Relaxed structures from a DFT study of C on O's site next to C on O's site in ZrO2 (P21/c); at a 4-fold site of O and a 3-fold site of O

They can include metastable forms, forms that only their symmetry keeps from distorting, and reference structures, such as a clean host or a free molecule. Many lattices were held, and may come from another functional. Learned potentials proposed many of the starting structures, and made any amorphous part.

A supercell with the defect (2 C, 46 O and 24 Zr atoms), relaxed in r2SCAN:
72
Lattice="-6.0151 5.2249 5.2704 -6.0151 -5.2249 5.2704 3.43 0 10.5114" pbc="T T T"
O -3.516 0.911 3.474
Zr -1.775 -0.209 3.765
Zr -4.636 -2.811 4.164
Zr -4.752 2.377 4.173
O -2.931 -1.742 4.483
O -1.114 1.285 5.14
O -5.746 -1.314 5.395
O -0.63 -1.268 5.391
O -3.925 -3.522 6.089
O -3.969 1.757 6.088
Zr -2.184 -2.423 6.388
Zr -2.236 2.842 6.358
Zr -7.474 2.702 6.65
Zr -5.094 0.178 6.81
Zr 0.013 0.229 6.75
O -3.344 -0.877 7.075
O -6.719 -3.917 7.758
O -1.563 1.359 7.764
O -6.633 1.246 7.885
O -6.201 -1.389 8.018
O -1.005 -1.344 8.014
O -6.213 3.873 8.082
O -4.398 -4.366 8.675
O -9.473 0.888 8.701
O -4.32 0.859 8.728
O 0.74 0.865 8.681
Zr 2.585 -0.007 8.751
Zr -7.788 -0.247 9.023
Zr -2.589 -0.211 8.987
Zr -5.529 -2.836 9.419
Zr -5.508 2.373 9.459
O -9.049 -1.719 9.73
O -3.791 -1.74 9.68
O -3.781 3.456 9.672
O -7.112 1.254 10.441
O -1.971 1.282 10.416
O -6.662 -1.275 10.637
O -1.439 -1.245 10.627
O -4.792 -3.448 11.339
O 0.367 1.731 11.318
O -4.794 1.766 11.373
Zr -3.042 -2.353 11.579
Zr -3.051 2.851 11.614
Zr -11.202 0.186 12.029
Zr -5.977 0.212 12.057
Zr -0.828 0.244 12.072
O -4.211 4.449 12.171
O -9.464 -0.881 12.321
O -4.239 -0.857 12.323
O 0.82 -0.918 12.441
O -2.291 -3.796 12.948
O -7.528 1.337 13.049
O -2.417 1.361 13.058
O -7.093 -1.331 13.247
O -1.857 3.894 13.172
O -1.92 -1.311 13.275
O -5.191 0.9 13.991
Zr -8.659 -0.197 14.239
Zr -3.47 -0.238 14.279
Zr -6.429 -2.821 14.674
Zr -6.326 2.401 14.716
O -4.679 -1.748 14.95
C -4.182 3.476 15.1
O -2.795 -3.902 15.623
O -7.991 1.28 15.616
O -2.818 1.152 15.734
C -3.017 3.894 15.687
O -7.486 -1.265 15.85
O -5.753 1.741 16.618
Zr -3.907 -2.414 16.867
Zr -6.82 0.167 17.27
O -5.062 -0.862 17.576

A supercell with the defect (2 C, 46 O and 24 Zr atoms), relaxed in HSE06:
72
Lattice="-6.0151 5.2249 5.2704 -6.0151 -5.2249 5.2704 3.43 0 10.5114" pbc="T T T"
O -3.497 0.94 3.442
Zr -1.778 -0.21 3.764
Zr -4.63 -2.811 4.165
Zr -4.745 2.371 4.169
O -2.953 -1.706 4.515
O -1.099 1.286 5.131
O -5.762 -1.315 5.405
O -0.642 -1.267 5.401
O -3.905 -3.546 6.061
O -3.947 1.726 6.058
Zr -2.184 -2.417 6.386
Zr -2.243 2.845 6.357
Zr -7.481 2.706 6.652
Zr -5.09 0.18 6.806
Zr 0.021 0.232 6.754
O -3.364 -0.907 7.106
O -6.706 -3.92 7.75
O -1.55 1.355 7.756
O -6.626 1.242 7.871
O -6.213 -1.387 8.028
O -1.018 -1.341 8.025
O -6.231 3.872 8.093
O 0.767 0.906 8.648
O -4.38 -4.338 8.65
O -9.45 0.921 8.672
O -4.306 0.887 8.697
Zr 2.593 -0.017 8.759
Zr -7.791 -0.25 9.021
Zr -2.595 -0.213 8.985
Zr -5.526 -2.836 9.421
Zr -5.506 2.37 9.456
O -3.809 -1.712 9.711
O -3.799 3.483 9.698
O -9.071 -1.686 9.762
O -7.1 1.259 10.432
O -1.957 1.282 10.405
O -6.678 -1.275 10.645
O -1.453 -1.251 10.638
O -4.776 -3.475 11.31
O -4.777 1.736 11.341
O 0.384 1.701 11.29
Zr -3.05 -2.351 11.584
Zr -3.056 2.853 11.609
Zr -11.19 0.199 12.035
Zr -5.975 0.217 12.056
Zr -0.825 0.245 12.071
O -4.232 4.413 12.208
O -9.483 -0.91 12.352
O -4.26 -0.885 12.35
O 0.797 -0.948 12.469
O -2.283 -3.8 12.941
O -7.52 1.334 13.039
O -2.403 1.361 13.045
O -1.869 3.899 13.179
O -7.106 -1.329 13.255
O -1.936 -1.308 13.285
O -5.176 0.931 13.958
Zr -8.662 -0.202 14.238
Zr -3.478 -0.237 14.278
Zr -6.421 -2.824 14.674
Zr -6.333 2.391 14.716
O -4.698 -1.715 14.984
C -4.199 3.499 15.124
O -2.776 -3.895 15.616
O -7.979 1.281 15.608
O -2.793 1.151 15.713
C -3.025 3.902 15.701
O -7.499 -1.268 15.859
O -5.723 1.694 16.581
Zr -3.911 -2.412 16.867
Zr -6.818 0.167 17.275
O -5.084 -0.897 17.611

A supercell with the defect (2 C, 46 O and 24 Zr atoms), relaxed in PBEsol:
72
Lattice="-6.0151 5.2249 5.2704 -6.0151 -5.2249 5.2704 3.43 0 10.5114" pbc="T T T"
O -3.507 0.919 3.464
Zr -1.772 -0.215 3.767
Zr -4.636 -2.819 4.167
Zr -4.753 2.373 4.173
O -2.941 -1.732 4.494
O -1.11 1.285 5.139
O -5.75 -1.313 5.396
O -0.635 -1.267 5.394
O -3.919 -3.529 6.08
O -3.957 1.746 6.076
Zr -2.183 -2.417 6.391
Zr -2.234 2.848 6.356
Zr 0.009 0.237 6.75
Zr -7.473 2.707 6.656
Zr -5.094 0.184 6.809
O -3.354 -0.888 7.087
O -6.715 -3.917 7.758
O -1.561 1.36 7.764
O -6.631 1.245 7.883
O -6.205 -1.388 8.019
O -1.009 -1.343 8.016
O -6.215 3.872 8.087
O -4.389 -4.358 8.665
Zr 2.586 -0.009 8.746
O -9.467 0.895 8.692
O -4.312 0.868 8.717
O 0.747 0.873 8.673
Zr -7.787 -0.254 9.022
Zr -2.585 -0.219 8.989
Zr -5.531 -2.843 9.417
Zr -5.509 2.364 9.459
O -9.055 -1.711 9.738
O -3.799 -1.732 9.689
O -3.79 3.466 9.682
O -7.109 1.254 10.44
O -1.97 1.282 10.415
O -6.665 -1.274 10.638
O -1.442 -1.245 10.629
O -4.786 -3.456 11.329
O 0.373 1.723 11.309
O -4.787 1.755 11.364
Zr -3.042 -2.347 11.579
Zr -3.052 2.859 11.615
Zr -11.203 0.19 12.029
Zr -5.979 0.218 12.057
Zr -0.829 0.251 12.074
O -4.224 4.441 12.18
O -9.47 -0.89 12.331
O -4.246 -0.865 12.333
O 0.816 -0.925 12.448
O -2.289 -3.796 12.947
O -7.524 1.338 13.049
O -2.412 1.361 13.056
O -7.095 -1.331 13.248
O -1.863 3.896 13.172
O -1.922 -1.314 13.276
O -5.18 0.91 13.983
Zr -8.657 -0.205 14.238
Zr -3.466 -0.245 14.279
Zr -6.433 -2.827 14.675
Zr -6.325 2.394 14.716
O -4.687 -1.739 14.96
C -4.185 3.476 15.105
O -2.795 -3.904 15.622
O -7.985 1.279 15.616
O -2.812 1.156 15.731
C -3.013 3.897 15.688
O -7.49 -1.266 15.851
O -5.742 1.735 16.613
Zr -3.907 -2.408 16.867
Zr -6.825 0.174 17.269
O -5.073 -0.872 17.586

A supercell with the defect (2 C, 46 O and 24 Zr atoms), relaxed in RPBE:
72
Lattice="-6.0151 5.2249 5.2704 -6.0151 -5.2249 5.2704 3.43 0 10.5114" pbc="T T T"
O -3.543 0.873 3.519
Zr -1.774 -0.211 3.763
Zr -4.637 -2.819 4.164
Zr -4.762 2.384 4.182
O -2.902 -1.791 4.438
O -1.129 1.282 5.147
O -5.73 -1.312 5.387
O -0.618 -1.264 5.38
O -3.95 -3.487 6.124
O -4.008 1.808 6.132
Zr -2.184 -2.426 6.388
Zr -2.235 2.845 6.357
Zr -7.462 2.706 6.646
Zr 0.007 0.229 6.748
Zr -5.097 0.178 6.814
O -3.318 -0.834 7.031
O -6.73 -3.914 7.765
O -1.574 1.366 7.771
O -6.645 1.251 7.897
O -6.188 -1.394 8.011
O -0.992 -1.35 8.006
O -6.191 3.87 8.066
O -4.419 -4.404 8.707
Zr 2.578 -0.009 8.743
O -9.505 0.838 8.74
O 0.715 0.818 8.719
O -4.341 0.819 8.765
Zr -7.786 -0.251 9.025
Zr -2.582 -0.213 8.987
Zr -5.529 -2.843 9.418
Zr -5.508 2.372 9.461
O -3.768 -1.777 9.643
O -3.759 3.425 9.639
O -9.028 -1.758 9.698
O -7.125 1.247 10.449
O -1.983 1.279 10.424
O -6.648 -1.273 10.63
O -1.428 -1.235 10.621
O -4.811 -3.418 11.372
O -4.815 1.799 11.404
O 0.348 1.767 11.352
Zr -3.038 -2.348 11.575
Zr -3.05 2.853 11.615
Zr -11.211 0.174 12.021
Zr -5.98 0.213 12.057
Zr -0.829 0.248 12.077
O -4.197 4.478 12.137
O -9.439 -0.84 12.281
O -4.217 -0.822 12.291
O 0.849 -0.879 12.406
O -2.302 -3.79 12.953
O -7.537 1.341 13.056
O -2.431 1.366 13.068
O -7.078 -1.334 13.24
O -1.847 3.89 13.167
O -1.906 -1.316 13.269
O -5.206 0.873 14.027
Zr -8.654 -0.194 14.237
Zr -3.463 -0.242 14.28
Zr -6.431 -2.822 14.674
Zr -6.312 2.409 14.721
O -4.656 -1.785 14.914
C -4.169 3.451 15.077
O -2.81 -3.918 15.63
O -7.995 1.277 15.623
C -3.006 3.891 15.674
O -7.472 -1.261 15.842
O -2.841 1.15 15.75
O -5.779 1.791 16.661
Zr -3.901 -2.414 16.868
Zr -6.82 0.17 17.268
O -5.038 -0.826 17.539
